Relaxed crystal structures

GeRu2O5 (P63/mmc), relaxed in r2SCAN:
{"group": "P6_3/mmc", "cell": {"a": 2.901, "c": 24.557}, "sites": [["Ge", "2a", 0, 0, 0], ["Ru", "4f", "1/3", "2/3", 0.6912], ["O", "2c", "1/3", "2/3", 0.25], ["O", "4e", 0, 0, 0.1484], ["O", "4f", "1/3", "2/3", 0.0384]]}

GeRu2O5 (P-1), relaxed in r2SCAN:
{"group": "P-1", "cell": {"a": 7.683, "b": 8.489, "c": 5.854, "alpha": 89.26, "beta": 100.52, "gamma": 107.36}, "sites": [["Ru", "2i", 0.3121, 0.7017, 0.4633], ["Ru", "2i", 0.3063, 0.7011, 0.9453], ["Ru", "2i", 0.0967, 0.3792, 0.6489], ["Ru", "2i", 0.0929, 0.9118, 0.155], ["Ge", "2i", 0.3005, 0.0586, 0.7041], ["Ge", "2i", 0.2938, 0.3365, 0.1975], ["O", "2i", 0.0997, 0.1558, 0.1474], ["O", "2i", 0.1181, 0.6827, 0.1658], ["O", "2i", 0.287, 0.4539, 0.9466], ["O", "2i", 0.292, 0.938, 0.9511], ["O", "2i", 0.1102, 0.1391, 0.6501], ["O", "2i", 0.104, 0.6196, 0.6496], ["O", "2i", 0.2935, 0.4504, 0.4483], ["O", "2i", 0.292, 0.9412, 0.4544], ["O", "2i", 0.4873, 0.2605, 0.2443], ["O", "2i", 0.5012, 0.2338, 0.752]]}

GeRu2O5 (P-1), no spin, relaxed in r2SCAN:
{"group": "P-1", "cell": {"a": 7.727, "b": 8.415, "c": 5.693, "alpha": 89.58, "beta": 100.79, "gamma": 102.7}, "sites": [["Ru", "2i", 0.3278, 0.7149, 0.4859], ["Ru", "2i", 0.3163, 0.712, 0.938], ["Ru", "2i", 0.0881, 0.3968, 0.6292], ["Ru", "2i", 0.0945, 0.9234, 0.143], ["Ge", "2i", 0.3048, 0.0748, 0.7037], ["Ge", "2i", 0.28, 0.3423, 0.1835], ["O", "2i", 0.0922, 0.1675, 0.1536], ["O", "2i", 0.1371, 0.6984, 0.179], ["O", "2i", 0.2844, 0.4589, 0.9274], ["O", "2i", 0.3023, 0.9536, 0.9538], ["O", "2i", 0.1119, 0.1625, 0.6697], ["O", "2i", 0.1189, 0.642, 0.6513], ["O", "2i", 0.2936, 0.4581, 0.4458], ["O", "2i", 0.2962, 0.9568, 0.4481], ["O", "2i", 0.4691, 0.2496, 0.228], ["O", "2i", 0.4994, 0.2373, 0.7478]]}

GeRu2O5 (I41/amd), relaxed in r2SCAN:
{"group": "I4_1/amd", "origin": 2, "cell": {"a": 5.623, "c": 12.347}, "sites": [["Ge", "4a", 0, 0.75, 0.125], ["Ru", "8d", 0, 0, 0.5], ["O", "4b", 0, 0.25, 0.375], ["O", "16h", 0, 0.0212, 0.1931]]}

GeRu2O5 (C2/c), relaxed in r2SCAN:
{"group": "C2/c", "cell": {"a": 9.485, "b": 5.168, "c": 7.257, "beta": 111.12}, "sites": [["Ge", "4a", 0, 0, 0], ["Ru", "8f", 0.1164, 0.4925, 0.2183], ["O", "8f", 0.9152, 0.3212, 0.039], ["O", "8f", 0.3158, 0.3495, 0.8525], ["O", "4e", 0, 0.8356, 0.25]]}

GeRu2O5 (Pmn21), relaxed in r2SCAN:
{"group": "Pmn2_1", "cell": {"a": 2.909, "b": 63.515, "c": 4.432}, "sites": [["Ge", "2a", 0, 0.0172, -0.0001], ["Ge", "2a", 0, 0.9484, -0.0001], ["Ge", "2a", 0, 0.086, -0.0002], ["Ge", "2a", 0, 0.8796, 0], ["Ge", "2a", 0, 0.1547, -0.0012], ["Ru", "2a", 0, 0.8086, 0.0035], ["Ru", "2a", 0, 0.2289, 0.0058], ["Ru", "2a", 0, 0.7333, 0.0055], ["Ru", "2a", 0, 0.3045, 0.0055], ["Ru", "2a", 0, 0.6578, 0.0058], ["Ru", "2a", 0, 0.38, 0.0049], ["Ru", "2a", 0, 0.5825, 0.0063], ["Ru", "2a", 0, 0.4576, -0.0259], ["Ru", "2a", 0, 0.5283, -0.0281], ["Ru", "2a", 0, 0.5058, 0.4566], ["O", "2a", 0, 0.038, 0.3084], ["O", "2a", 0, 0.9963, 0.6913], ["O", "2a", 0, 0.9693, 0.3085], ["O", "2a", 0, 0.9276, 0.6915], ["O", "2a", 0, 0.1069, 0.3077], ["O", "2a", 0, 0.0651, 0.6914], ["O", "2a", 0, 0.9005, 0.3081], ["O", "2a", 0, 0.8586, 0.6956], ["O", "2a", 0, 0.1766, 0.2894], ["O", "2a", 0, 0.1338, 0.693], ["O", "2a", 0, 0.832, 0.3076], ["O", "2a", 0, 0.7856, 0.7221], ["O", "2a", 0, 0.2524, 0.2865], ["O", "2a", 0, 0.2056, 0.7219], ["O", "2a", 0, 0.7568, 0.2865], ["O", "2a", 0, 0.7098, 0.7256], ["O", "2a", 0, 0.328, 0.2845], ["O", "2a", 0, 0.2809, 0.7256], ["O", "2a", 0, 0.6814, 0.2848], ["O", "2a", 0, 0.6341, 0.7271], ["O", "2a", 0, 0.404, 0.2768], ["O", "2a", 0, 0.3563, 0.7274], ["O", "2a", 0, 0.6064, 0.2784], ["O", "2a", 0, 0.5563, 0.752], ["O", "2a", 0, 0.4309, 0.7426]]}

GeRu2O5 (P21), relaxed in r2SCAN:
{"group": "P2_1", "cell": {"a": 6.011, "b": 4.418, "c": 62.284, "beta": 90.1}, "sites": [["Ge", "2a", 0.118, 0, 0.1559], ["Ge", "2a", 0.1199, 0.0104, 0.2283], ["Ge", "2a", 0.1211, 0.0205, 0.3005], ["Ge", "2a", 0.1224, 0.0306, 0.3728], ["Ge", "2a", 0.1237, 0.0411, 0.4451], ["Ge", "2a", 0.3763, 0.5411, 0.5549], ["Ge", "2a", 0.3776, 0.5306, 0.6272], ["Ge", "2a", 0.3789, 0.5205, 0.6995], ["Ge", "2a", 0.3802, 0.5104, 0.7717], ["Ge", "2a", 0.3809, 0.4999, 0.8441], ["Ru", "2a", 0.1009, 0.5127, 0.0066], ["Ru", "2a", 0.111, 0.0031, 0.0296], ["Ru", "2a", 0.123, 0.9902, 0.0817], ["Ru", "2a", 0.1268, 0.0357, 0.591], ["Ru", "2a", 0.1282, 0.0256, 0.6633], ["Ru", "2a", 0.1288, 0.0474, 0.5186], ["Ru", "2a", 0.1295, 0.0155, 0.7356], ["Ru", "2a", 0.1308, 0.0056, 0.8079], ["Ru", "2a", 0.1315, 0.9934, 0.8807], ["Ru", "2a", 0.1607, 0.0274, 0.9576], ["Ru", "2a", 0.3507, 0.0246, 0.9954], ["Ru", "2a", 0.3673, 0.4986, 0.1199], ["Ru", "2a", 0.3692, 0.5056, 0.1921], ["Ru", "2a", 0.3692, 0.522, 0.9725], ["Ru", "2a", 0.3705, 0.5155, 0.2644], ["Ru", "2a", 0.3712, 0.5474, 0.4814], ["Ru", "2a", 0.3718, 0.5256, 0.3367], ["Ru", "2a", 0.3731, 0.5357, 0.409], ["Ru", "2a", 0.3895, 0.4853, 0.9172], ["Ru", "2a", 0.3985, 0.5302, 0.0407], ["O", "2a", 0.1172, 0.2874, 0.1338], ["O", "2a", 0.1184, 0.7053, 0.1058], ["O", "2a", 0.1195, 0.3015, 0.2065], ["O", "2a", 0.1189, 0.7108, 0.1779], ["O", "2a", 0.1195, 0.2751, 0.0552], ["O", "2a", 0.1202, 0.7191, 0.25], ["O", "2a", 0.1208, 0.3122, 0.2788], ["O", "2a", 0.122, 0.3223, 0.3511], ["O", "2a", 0.1215, 0.7289, 0.3223], ["O", "2a", 0.1223, 0.7501, 0.467], ["O", "2a", 0.1234, 0.3319, 0.4233], ["O", "2a", 0.1228, 0.7391, 0.3946], ["O", "2a", 0.1246, 0.3439, 0.4957], ["O", "2a", 0.126, 0.7346, 0.5415], ["O", "2a", 0.1266, 0.3454, 0.5683], ["O", "2a", 0.1273, 0.725, 0.6138], ["O", "2a", 0.1278, 0.3362, 0.6406], ["O", "2a", 0.1291, 0.3261, 0.7128], ["O", "2a", 0.1286, 0.7149, 0.686], ["O", "2a", 0.1304, 0.3155, 0.7851], ["O", "2a", 0.1299, 0.7051, 0.7583], ["O", "2a", 0.1313, 0.3011, 0.8573], ["O", "2a", 0.1312, 0.6963, 0.8307], ["O", "2a", 0.1316, 0.7033, 0.9043], ["O", "2a", 0.137, 0.2725, 0.9306], ["O", "2a", 0.3661, 0.218, 0.0959], ["O", "2a", 0.3681, 0.8051, 0.143], ["O", "2a", 0.3688, 0.198, 0.1692], ["O", "2a", 0.3701, 0.2052, 0.2417], ["O", "2a", 0.3696, 0.8157, 0.2149], ["O", "2a", 0.3714, 0.2149, 0.314], ["O", "2a", 0.3709, 0.8262, 0.2872], ["O", "2a", 0.3722, 0.8362, 0.3594], ["O", "2a", 0.3727, 0.225, 0.3862], ["O", "2a", 0.3726, 0.7562, 0.0683], ["O", "2a", 0.3734, 0.8454, 0.4317], ["O", "2a", 0.374, 0.2345, 0.4585], ["O", "2a", 0.3754, 0.8438, 0.5043], ["O", "2a", 0.3772, 0.2391, 0.6054], ["O", "2a", 0.3766, 0.832, 0.5767], ["O", "2a", 0.3785, 0.229, 0.6777], ["O", "2a", 0.3777, 0.2501, 0.533], ["O", "2a", 0.378, 0.8222, 0.6489], ["O", "2a", 0.3792, 0.8122, 0.7212], ["O", "2a", 0.3797, 0.2191, 0.75], ["O", "2a", 0.381, 0.2107, 0.8221], ["O", "2a", 0.381, 0.7865, 0.8663], ["O", "2a", 0.3806, 0.8015, 0.7935], ["O", "2a", 0.3826, 0.2041, 0.8936], ["O", "2a", 0.3862, 0.7413, 0.9437]]}

GeRu2O5 (Cmc21), relaxed in r2SCAN:
{"group": "Cmc2_1", "cell": {"a": 2.912, "b": 101.549, "c": 4.459}, "sites": [["Ge", "4a", 0, 0.2607, 0.0001], ["Ge", "4a", 0, 0.2179, 0.0001], ["Ge", "4a", 0, 0.3036, 0], ["Ge", "4a", 0, 0.175, 0.001], ["Ru", "4a", 0, 0.3478, -0.0034], ["Ru", "4a", 0, 0.1288, -0.0056], ["Ru", "4a", 0, 0.3947, -0.0054], ["Ru", "4a", 0, 0.0818, -0.0053], ["Ru", "4a", 0, 0.4418, -0.0062], ["Ru", "4a", 0, 0.0342, -0.0235], ["Ru", "4a", 0, 0.4929, 0.7044], ["Ru", "4a", 0, 0.014, 0.679], ["O", "4a", 0, 0.2736, 0.3102], ["O", "4a", 0, 0.2478, 0.6898], ["O", "4a", 0, 0.2308, 0.3103], ["O", "4a", 0, 0.2049, 0.6903], ["O", "4a", 0, 0.3166, 0.3063], ["O", "4a", 0, 0.2906, 0.69], ["O", "4a", 0, 0.188, 0.309], ["O", "4a", 0, 0.1614, 0.7087], ["O", "4a", 0, 0.3621, 0.28], ["O", "4a", 0, 0.3334, 0.6902], ["O", "4a", 0, 0.1433, 0.2804], ["O", "4a", 0, 0.1143, 0.7112], ["O", "4a", 0, 0.4093, 0.2762], ["O", "4a", 0, 0.3802, 0.7112], ["O", "4a", 0, 0.0964, 0.2763], ["O", "4a", 0, 0.0671, 0.7164], ["O", "4a", 0, 0.457, 0.2567], ["O", "4a", 0, 0.4269, 0.7172], ["O", "4a", 0, 0.0502, 0.2642], ["O", "4a", 0, 0.4734, 0.745]]}

Ru2O3 (R-3c), relaxed in r2SCAN:
{"group": "R-3c", "cell": {"a": 5.26, "c": 13.096}, "sites": [["Ru", "12c", 0, 0, 0.3426], ["O", "18e", 0.3216, 0, 0.25]]}

GeRu2O5 (P21/c), relaxed in r2SCAN:
{"group": "P2_1/c", "cell": {"a": 27.264, "b": 4.543, "c": 5.328, "beta": 91.34}, "sites": [["Ge", "4e", 0.1386, 0.0037, 0.4949], ["Ge", "4e", 0.2254, 0.5034, 0.3068], ["Ru", "4e", 0.0473, 0.0031, 0.1737], ["Ru", "4e", 0.3168, 0.5038, 0.6296], ["Ru", "4e", 0.4122, 0.0193, 0.4822], ["Ru", "4e", 0.4853, 0.1707, 0.7943], ["O", "4e", 0.0184, 0.1907, 0.8666], ["O", "4e", 0.0766, 0.6825, 0.976], ["O", "4e", 0.1124, 0.1955, 0.2093], ["O", "4e", 0.1642, 0.6904, 0.2848], ["O", "4e", 0.1998, 0.1908, 0.5173], ["O", "4e", 0.2518, 0.6973, 0.5913], ["O", "4e", 0.2872, 0.1856, 0.8271], ["O", "4e", 0.3462, 0.6955, 0.9296], ["O", "4e", 0.3811, 0.1916, 0.1807], ["O", "4e", 0.4436, 0.7014, 0.2711]]}
